Relaxed surfaces of MgB (P63/mmc)

Miller indices refer to the conventional cell with roughly a = 3.5 Å, c = 16.5 Å. A slab's termination, or an adsorbate's site, needn't be the most stable one. Unless it was free, the lattice is the bulk crystal's, which may come from another functional.

A (0001) slab (6 B and 6 Mg atoms), relaxed in r2SCAN with the first 5 atoms held:
12
Lattice="3.4272 0 0 -1.7136 2.968 0 0 0 29.0854" pbc="T T F"
Mg 0 0 13.311
Mg 0 1.979 15.774
B 0.858 0.495 17.618
B 2.569 0.495 17.618
B 1.714 1.977 17.618
Mg 1.714 0.989 7.098
B 0 0.99 8.981
B -0.856 2.473 8.981
B 0.856 2.473 8.981
Mg 1.714 0.989 10.827
Mg 0 1.979 19.473
Mg 0 0 22

A (10-13) slab (48 B and 48 Mg atoms), relaxed in r2SCAN with the first 42 atoms held:
96
Lattice="6.8544 0 0 1.7136 19.3938 0 0 0 25.2725" pbc="T T F"
B 1.714 2.009 10.645
B 5.141 2.009 10.645
Mg 1.714 13.571 11.05
Mg 5.141 13.571 11.05
Mg 3.427 3.647 11.49
Mg 6.854 3.647 11.49
B 2.569 11.252 11.523
B 4.285 11.252 11.523
B 5.996 11.252 11.523
B 7.713 11.252 11.523
Mg 1.714 6.29 11.742
Mg 5.141 6.29 11.742
B 0.858 1.329 11.961
B 2.569 1.329 11.961
B 4.285 1.329 11.961
B 5.996 1.329 11.961
Mg 3.427 8.933 11.994
Mg 6.854 8.933 11.994
Mg 3.427 18.403 12.433
Mg 6.854 18.403 12.433
B 1.714 10.572 12.839
B 5.141 10.572 12.839
Mg 3.427 15.306 13.06
Mg 6.854 15.306 13.06
B 3.427 0.646 13.281
B 6.854 0.646 13.281
Mg 3.427 12.209 13.687
Mg 6.854 12.209 13.687
Mg 1.714 2.285 14.126
Mg 5.141 2.285 14.126
B 2.572 9.889 14.16
B 4.283 9.889 14.16
B 5.999 9.889 14.16
B 7.71 9.889 14.16
Mg 3.427 4.927 14.379
Mg 6.854 4.927 14.379
Mg 1.714 7.57 14.631
Mg 5.141 7.57 14.631
B 2.569 19.36 14.598
B 4.285 19.36 14.598
B 5.996 19.36 14.598
B 7.713 19.36 14.598
Mg 1.717 1.728 7.305
Mg 5.137 1.725 7.308
B 3.427 3.091 8.022
B 6.854 3.076 8.019
Mg 3.427 17.887 8.104
Mg 6.854 17.89 8.102
Mg 1.709 4.761 8.167
Mg 5.145 4.76 8.162
Mg 3.423 14.871 8.579
Mg 6.864 14.869 8.583
B 2.58 12.611 8.882
B 4.274 12.625 8.891
B 6.009 12.622 8.888
B 7.702 12.606 8.878
Mg 3.43 7.428 9.214
Mg 6.847 7.424 9.218
Mg 1.712 10.307 9.337
Mg 5.139 10.311 9.332
B 0.85 2.824 9.41
B 2.579 2.831 9.413
B 4.275 2.831 9.413
B 6.005 2.822 9.41
Mg 3.428 0.433 9.78
Mg 6.855 0.433 9.777
B 6.851 11.961 10.247
B 3.43 11.976 10.254
Mg 1.714 16.636 10.533
Mg 5.139 16.639 10.529
Mg 1.711 17.105 15.245
Mg 5.142 17.072 15.26
Mg 1.71 14.109 15.424
B 3.422 9.412 15.532
B 6.862 9.361 15.467
Mg 5.137 13.983 15.513
B 3.427 18.759 15.916
B 6.852 18.771 15.921
Mg 1.754 11.191 16.165
Mg 5.244 10.823 16.389
B 6.713 7.964 16.527
Mg 3.407 0.963 16.798
Mg 6.847 0.974 16.782
Mg 1.665 3.634 16.844
Mg 5.039 3.627 16.842
B 0.879 9.236 16.881
B 2.444 8.905 17.006
B 1.355 7.658 17.118
B 5.226 7.918 17.12
B 4.012 8.868 17.072
Mg 3.319 6.487 17.268
B 2.606 18.119 17.334
B 4.243 18.112 17.333
B 6.034 18.117 17.335
B 7.671 18.121 17.336
Mg 6.684 5.951 17.538

A (10-13) slab (48 B and 48 Mg atoms), relaxed in r2SCAN with the first 36 atoms held:
96
Lattice="6.8544 0 0 1.7136 19.3938 0 0 0 24.8669" pbc="T T F"
B 1.714 2.009 10.645
B 5.141 2.009 10.645
Mg 1.714 13.571 11.05
Mg 5.141 13.571 11.05
Mg 3.427 3.647 11.49
Mg 6.854 3.647 11.49
B 2.569 11.252 11.523
B 4.285 11.252 11.523
B 5.996 11.252 11.523
B 7.713 11.252 11.523
Mg 1.714 6.29 11.742
Mg 5.141 6.29 11.742
B 0.858 1.329 11.961
B 2.569 1.329 11.961
B 4.285 1.329 11.961
B 5.996 1.329 11.961
Mg 3.427 8.933 11.994
Mg 6.854 8.933 11.994
Mg 3.427 18.403 12.433
Mg 6.854 18.403 12.433
B 1.714 10.572 12.839
B 5.141 10.572 12.839
Mg 3.427 15.306 13.06
Mg 6.854 15.306 13.06
B 3.427 0.646 13.281
B 6.854 0.646 13.281
Mg 3.427 12.209 13.687
Mg 6.854 12.209 13.687
Mg 1.714 2.285 14.126
Mg 5.141 2.285 14.126
B 2.572 9.889 14.16
B 4.283 9.889 14.16
B 5.999 9.889 14.16
B 7.71 9.889 14.16
Mg 3.427 4.927 14.379
Mg 6.854 4.927 14.379
Mg 1.827 2.073 7.239
Mg 3.482 15.334 7.895
Mg 3.423 18.222 7.929
Mg 6.976 17.917 8.025
B 6.885 3.238 8.093
Mg 5.224 4.784 8.144
Mg 7.155 14.881 8.097
B 3.397 3.514 8.232
Mg 1.612 4.904 8.399
B 2.142 13.553 8.363
B 2.542 12.042 8.833
B 7.8 12.423 8.763
B 5.137 13.994 8.806
B 6.264 12.865 8.985
B 3.694 13.223 9.033
B 5.996 2.705 9.337
Mg 3.464 7.41 9.294
Mg 6.745 7.441 9.284
Mg 5.082 10.29 9.328
B 0.832 2.688 9.385
B 2.593 2.799 9.432
B 4.292 2.838 9.407
Mg 1.646 10.026 9.444
Mg 3.467 0.445 9.764
Mg 6.85 0.429 9.809
B 3.433 11.896 10.237
B 6.874 11.887 10.193
Mg 5.236 16.466 10.2
Mg 1.793 16.662 10.409
B 0.864 0.02 14.61
B 2.564 0.016 14.609
B 6.009 19.379 14.602
B 7.7 19.386 14.604
Mg 1.712 7.593 14.692
Mg 5.14 7.594 14.692
Mg 1.784 17.083 15.127
Mg 5.071 17.081 15.139
B 3.428 9.251 15.476
B 6.858 9.252 15.474
Mg 1.664 13.959 15.626
Mg 5.181 13.963 15.621
B 6.855 18.67 15.873
B 3.427 18.752 15.911
Mg 1.721 10.852 16.287
Mg 5.137 10.852 16.29
Mg 3.428 0.969 16.802
Mg 6.853 0.972 16.804
B 0.853 8.592 16.843
B 2.576 8.593 16.844
B 4.279 8.584 16.835
B 6.004 8.593 16.835
Mg 1.708 3.721 16.888
Mg 5.139 3.709 16.897
Mg 3.421 6.341 17.215
Mg 6.844 6.346 17.223
B 2.608 18.1 17.305
B 4.246 18.095 17.305
B 6.006 18.075 17.258
B 7.702 18.083 17.259
Mg 6.863 15.849 17.417
